Relaxed structures: R-3 MnTiO3(0001) on Pnnm OsP2(010)

2 cells of MnTiO3(0001) on 3 of OsP2(010), with [1-210] along [100]; the film is strained by −0.5% and −0.7% in the plane and +0.2% along its normal. The learned potential PET-MAD placed the film on the substrate, for up to three pairs of terminations. DFT then relaxed up to 6 Å on each side of the interface, with the rest of the substrate held and the rest of the film rigid, and the same atoms of each slab alone.

The interface (16 Mn, 48 O, 24 Os, 48 P and 16 Ti atoms), relaxed in r2SCAN+rVV10:
152
Lattice="0 5.088 0 -8.7936 0 0 0 0 56" pbc="T T F"
P -5.863 4.272 7.276
P -2.932 4.272 7.276
P -0.001 4.272 7.276
Os -7.331 2.612 8.138
Os -4.4 2.612 8.138
Os -1.469 2.612 8.138
P -5.862 0.875 8.765
P -2.931 0.875 8.765
P 0 0.875 8.765
P -7.326 3.369 10.227
P -4.395 3.369 10.227
P -1.464 3.369 10.227
Os -5.862 0.004 10.983
Os -2.931 0.004 10.983
Os 0.001 0.004 10.983
P -7.326 1.694 11.719
P -4.394 1.694 11.719
P -1.463 1.694 11.719
P -5.862 4.26 13.17
P -2.931 4.26 13.17
P 0 4.26 13.17
Os -7.328 2.544 13.918
Os -4.397 2.544 13.918
Os -1.466 2.544 13.918
P -5.862 0.828 14.666
P -2.931 0.828 14.666
P 0 0.828 14.666
P -7.328 3.372 16.117
P -4.397 3.372 16.117
P -1.466 3.372 16.117
Os -5.862 0 16.865
Os -2.931 0 16.865
Os 0 0 16.865
P -7.328 1.716 17.614
P -4.397 1.716 17.614
P -1.466 1.716 17.614
P -5.862 4.26 19.064
P -2.931 4.26 19.064
P 0 4.26 19.064
Os -7.328 2.544 19.813
Os -4.397 2.544 19.813
Os -1.466 2.544 19.813
P -5.862 0.828 20.561
P -2.931 0.828 20.561
P 0 0.828 20.561
P -7.328 3.372 22.012
P -4.397 3.372 22.012
P -1.466 3.372 22.012
Os -5.862 0 22.76
Os -2.931 0 22.76
Os 0 0 22.76
P -7.328 1.716 23.508
P -4.397 1.716 23.508
P -1.466 1.716 23.508
P -5.867 4.233 24.962
P -2.927 4.232 24.961
P 0 4.231 24.956
Os -7.329 2.521 25.71
Os -4.397 2.528 25.702
Os -1.465 2.52 25.711
P -5.862 0.808 26.468
P -2.933 0.808 26.466
P 0 0.801 26.455
P -7.338 3.349 27.94
P -1.458 3.348 27.942
P -4.399 3.372 27.895
Os -0.002 0.01 28.543
Os -5.868 0.036 28.554
Os -2.928 0.035 28.552
P -4.399 1.732 29.38
P -7.336 1.66 29.472
P -1.461 1.655 29.477
Mn -0.001 0.539 31.466
Mn -4.389 2.972 31.538
O -1.518 4.62 32.288
O -7.23 4.678 32.268
O -4.421 4.801 32.262
O -5.942 2.07 32.357
O -2.809 2.126 32.362
O -0.045 2.264 32.388
Ti -2.921 0.427 33.109
Ti -7.328 3.038 33.136
Ti -5.872 0.478 33.543
Ti -1.458 2.98 33.569
O -4.35 1.106 34.481
O -1.651 1.338 34.529
O -7.206 1.419 34.507
O -8.729 3.675 34.518
O -6.049 3.889 34.487
O -2.805 3.99 34.491
Mn -4.393 2.989 35.341
Mn -8.784 0.451 35.368
Mn -2.929 0.46 36.032
Mn -7.314 3 36.042
O -0.076 2.034 36.983
O -5.665 2.139 36.963
O -3.006 2.304 36.986
O -4.473 4.578 36.983
O -1.268 4.683 36.963
O -7.403 4.848 36.986
Ti -5.852 0.466 37.805
Ti -1.455 3.01 37.805
Ti -8.78 0.462 38.36
Ti -4.383 3.006 38.36
O -7.23 1.164 39.18
O -4.573 1.33 39.199
O -1.366 1.436 39.183
O -2.833 3.708 39.18
O -0.176 3.874 39.199
O -5.763 3.98 39.183
Mn -2.923 0.46 40.105
Mn -7.32 3.004 40.105
Mn -5.85 0.466 40.787
Mn -1.453 3.01 40.787
O -3.007 2.034 41.71
O -8.596 2.139 41.689
O -5.938 2.304 41.713
O -7.404 4.578 41.71
O -4.199 4.683 41.689
O -1.541 4.848 41.713
Ti -8.783 0.466 42.531
Ti -4.386 3.01 42.531
Ti -2.918 0.462 43.087
Ti -7.314 3.006 43.087
O -1.367 1.164 43.907
O -7.504 1.33 43.926
O -4.297 1.436 43.909
O -5.764 3.708 43.907
O -3.107 3.874 43.926
O -8.694 3.98 43.909
Mn -5.858 0.46 44.825
Mn -1.461 3.004 44.825
Mn -8.79 0.46 45.386
Mn -4.393 3.004 45.386
O -5.933 2.042 46.323
O -2.787 2.146 46.319
O -0.056 2.28 46.327
O -1.536 4.586 46.323
O -7.184 4.689 46.319
O -4.453 4.824 46.327
Ti -2.927 0.461 47.181
Ti -7.324 3.005 47.181
Ti -5.859 0.461 47.694
Ti -1.462 3.005 47.694
O -4.346 1.129 48.504
O -7.192 1.439 48.504
O -1.643 1.361 48.506
O -8.743 3.673 48.504
O -6.04 3.905 48.506
O -2.795 3.983 48.504
Mn -8.792 0.46 48.81
Mn -4.395 3.004 48.81

The strained slab of R-3 MnTiO3(0001) alone (16 Mn, 48 O and 16 Ti atoms), relaxed in r2SCAN+rVV10:
80
Lattice="0 5.088 0 -8.7936 0 0 0 0 30.24" pbc="T T F"
Mn -8.789 0.394 6.552
Mn -4.392 2.938 6.553
O -6.002 1.954 6.944
O -2.739 2.027 6.942
O -0.038 2.281 6.942
O -1.605 4.498 6.944
O -7.136 4.571 6.942
O -4.435 4.825 6.942
Ti -2.926 0.393 7.805
Ti -7.323 2.937 7.805
Ti -5.859 0.392 8.235
Ti -1.462 2.936 8.235
O -4.339 1.086 9.14
O -1.621 1.272 9.144
O -7.22 1.361 9.143
O -8.736 3.63 9.14
O -6.017 3.816 9.144
O -2.823 3.905 9.143
Mn -8.79 0.39 10.072
Mn -4.393 2.934 10.072
Mn -2.929 0.389 10.741
Mn -7.325 2.933 10.741
O -5.682 2.064 11.635
O -1.285 4.608 11.635
O -0.093 1.958 11.656
O -3.023 2.229 11.659
O -4.489 4.502 11.656
O -7.42 4.773 11.659
Ti -5.869 0.391 12.477
Ti -1.472 2.935 12.477
Ti -0.003 0.386 13.033
Ti -4.4 2.93 13.033
O -7.247 1.089 13.853
O -4.59 1.255 13.872
O -1.383 1.36 13.855
O -2.85 3.633 13.853
O -0.193 3.799 13.872
O -5.78 3.904 13.855
Mn -2.94 0.385 14.777
Mn -7.337 2.929 14.777
Mn -5.867 0.391 15.459
Mn -1.47 2.935 15.459
O -3.024 1.958 16.382
O -8.613 2.064 16.362
O -5.955 2.229 16.385
O -7.421 4.502 16.382
O -4.216 4.608 16.362
O -1.558 4.773 16.385
Ti -0.007 0.391 17.204
Ti -4.404 2.935 17.204
Ti -2.935 0.386 17.759
Ti -7.331 2.93 17.759
O -1.385 1.089 18.579
O -7.521 1.255 18.598
O -4.314 1.36 18.582
O -5.781 3.633 18.579
O -3.124 3.799 18.598
O -8.711 3.904 18.582
Mn -5.875 0.385 19.497
Mn -1.478 2.929 19.497
Mn -0.013 0.385 20.058
Mn -4.41 2.929 20.058
O -5.95 1.967 20.996
O -2.804 2.07 20.992
O -0.073 2.204 21
O -1.553 4.511 20.996
O -7.201 4.614 20.992
O -4.47 4.748 21
Ti -2.944 0.386 21.854
Ti -7.341 2.93 21.854
Ti -5.876 0.386 22.367
Ti -1.479 2.929 22.367
O -4.363 1.054 23.176
O -1.66 1.285 23.179
O -7.209 1.364 23.176
O -8.76 3.598 23.176
O -6.057 3.829 23.179
O -2.812 3.908 23.176
Mn -0.015 0.384 23.482
Mn -4.412 2.928 23.482
